Relaxed surfaces of SbZrTc2 (Fm-3m)

Miller indices refer to the conventional cell with roughly a = 6.5 Å. A slab's termination, or an adsorbate's site, needn't be the most stable one. Unless it was free, the lattice is the bulk crystal's, which may come from another functional.

A (311) slab (8 Sb, 16 Tc and 8 Zr atoms), relaxed in RPBE:
32
Lattice="4.629 0 0 0 15.3528 0 0 0 22.8953" pbc="T T F"
Sb 0 0.097 7.559
Tc 2.315 7.672 7.903
Tc 0 12.784 8.248
Zr 0 9.951 8.399
Zr 2.315 2.05 8.584
Tc 0 7.206 8.894
Tc 2.315 14.74 8.972
Sb 0 4.27 9.448
Sb 2.315 11.914 9.418
Tc 2.315 9.028 9.788
Tc 0 1.472 10.035
Zr 2.315 6.188 10.403
Zr 0 13.976 10.533
Tc 0 11.121 10.885
Tc 2.315 3.436 10.971
Sb 0 8.395 11.438
Sb 2.315 0.677 11.457
Tc 0 5.636 11.924
Tc 2.315 13.303 12.01
Zr 2.315 10.449 12.362
Zr 0 2.884 12.492
Tc 2.315 7.6 12.86
Tc 0 0.044 13.107
Sb 2.315 4.802 13.448
Sb 0 12.511 13.477
Tc 0 9.685 13.923
Tc 2.315 1.866 14.002
Zr 0 7.022 14.311
Zr 2.315 14.474 14.497
Tc 2.315 11.641 14.647
Tc 0 1.4 14.992
Sb 2.315 8.975 15.336

A (311) slab with N added as an adsorbate (1 N, 16 Sb, 32 Tc and 16 Zr atoms), relaxed in RPBE with the first 38 atoms held:
65
Lattice="9.2581 0 0 0 15.3528 0 0 0 22.8953" pbc="T T F"
Sb 0 0.097 6.309
Sb 4.629 0.097 6.309
Tc 2.315 7.672 6.653
Tc 6.944 7.672 6.653
Tc 0 12.784 6.998
Tc 4.629 12.784 6.998
Zr 0 9.951 7.149
Zr 4.629 9.951 7.149
Zr 2.315 2.05 7.334
Zr 6.944 2.05 7.334
Tc 0 7.206 7.644
Tc 4.629 7.206 7.644
Tc 2.315 14.74 7.722
Tc 6.944 14.74 7.722
Sb 0 4.27 8.198
Sb 4.629 4.27 8.198
Sb 2.315 11.914 8.168
Sb 6.944 11.914 8.168
Tc 2.315 9.028 8.538
Tc 6.944 9.028 8.538
Tc 0 1.472 8.785
Tc 4.629 1.472 8.785
Zr 2.315 6.188 9.153
Zr 6.944 6.188 9.153
Zr 0 13.976 9.283
Zr 4.629 13.976 9.283
Tc 0 11.121 9.635
Tc 4.629 11.121 9.635
Tc 2.315 3.436 9.721
Tc 6.944 3.436 9.721
Sb 2.315 0.677 10.207
Sb 6.944 0.677 10.207
Sb 0 8.395 10.188
Sb 4.629 8.395 10.188
Tc 0 5.636 10.674
Tc 4.629 5.636 10.674
Tc 2.315 13.303 10.76
Tc 6.944 13.303 10.76
Zr 2.333 10.443 11.107
Zr 6.925 10.443 11.107
Zr 0 2.865 11.212
Zr 4.629 2.88 11.258
Tc 2.314 7.588 11.613
Tc 6.944 7.588 11.613
Tc 0 0.035 11.736
Tc 4.629 0.083 11.888
Sb 0 12.396 12.128
Sb 2.307 4.803 12.193
Sb 6.951 4.803 12.193
Sb 4.629 12.6 12.263
Tc 2.251 1.938 12.741
Tc 7.007 1.938 12.741
Tc 0 9.647 12.672
Tc 4.629 9.709 12.669
Zr 0 6.997 13.065
Zr 4.629 7.043 13.065
Tc 2.316 11.638 13.38
Tc 6.942 11.638 13.38
Zr 2.107 14.491 13.369
Zr 7.151 14.491 13.369
Tc 4.629 1.378 13.748
Tc 0 1.526 13.829
N 0 14.972 13.862
Sb 2.313 8.984 14.084
Sb 6.945 8.984 14.084

A (311) slab with N added as an adsorbate (1 N, 16 Sb, 32 Tc and 16 Zr atoms), relaxed in RPBE with the first 38 atoms held:
65
Lattice="9.2581 0 0 0 15.3528 0 0 0 22.8953" pbc="T T F"
Sb 0 0.097 6.309
Sb 4.629 0.097 6.309
Tc 2.315 7.672 6.653
Tc 6.944 7.672 6.653
Tc 0 12.784 6.998
Tc 4.629 12.784 6.998
Zr 0 9.951 7.149
Zr 4.629 9.951 7.149
Zr 2.315 2.05 7.334
Zr 6.944 2.05 7.334
Tc 0 7.206 7.644
Tc 4.629 7.206 7.644
Tc 2.315 14.74 7.722
Tc 6.944 14.74 7.722
Sb 0 4.27 8.198
Sb 4.629 4.27 8.198
Sb 2.315 11.914 8.168
Sb 6.944 11.914 8.168
Tc 2.315 9.028 8.538
Tc 6.944 9.028 8.538
Tc 0 1.472 8.785
Tc 4.629 1.472 8.785
Zr 2.315 6.188 9.153
Zr 6.944 6.188 9.153
Zr 0 13.976 9.283
Zr 4.629 13.976 9.283
Tc 0 11.121 9.635
Tc 4.629 11.121 9.635
Tc 2.315 3.436 9.721
Tc 6.944 3.436 9.721
Sb 2.315 0.677 10.207
Sb 6.944 0.677 10.207
Sb 0 8.395 10.188
Sb 4.629 8.395 10.188
Tc 0 5.636 10.674
Tc 4.629 5.636 10.674
Tc 2.315 13.303 10.76
Tc 6.944 13.303 10.76
Zr 6.94 10.448 11.106
Zr 2.315 10.453 11.11
Zr 4.667 2.912 11.196
Zr 0.015 2.868 11.304
Tc 2.313 7.605 11.61
Tc 6.943 7.594 11.61
Tc 9.194 0.021 11.788
Tc 4.623 0.057 11.852
Sb 2.321 4.832 12.196
Sb 6.964 4.813 12.194
Sb 0.011 12.513 12.216
Sb 4.594 12.549 12.246
Tc 6.884 1.946 12.687
Tc 0.001 9.692 12.672
Tc 4.621 9.704 12.672
Tc 2.529 1.976 12.801
Zr 0.013 7.029 13.069
Zr 4.625 7.035 13.068
Zr 6.954 14.456 13.235
Zr 2.224 14.598 13.315
Tc 2.299 11.602 13.407
Tc 6.936 11.633 13.384
Tc 9.12 1.211 13.821
Tc 4.758 1.454 13.763
Sb 2.315 8.964 14.1
Sb 6.944 8.973 14.081
N 1.65 1.067 14.366
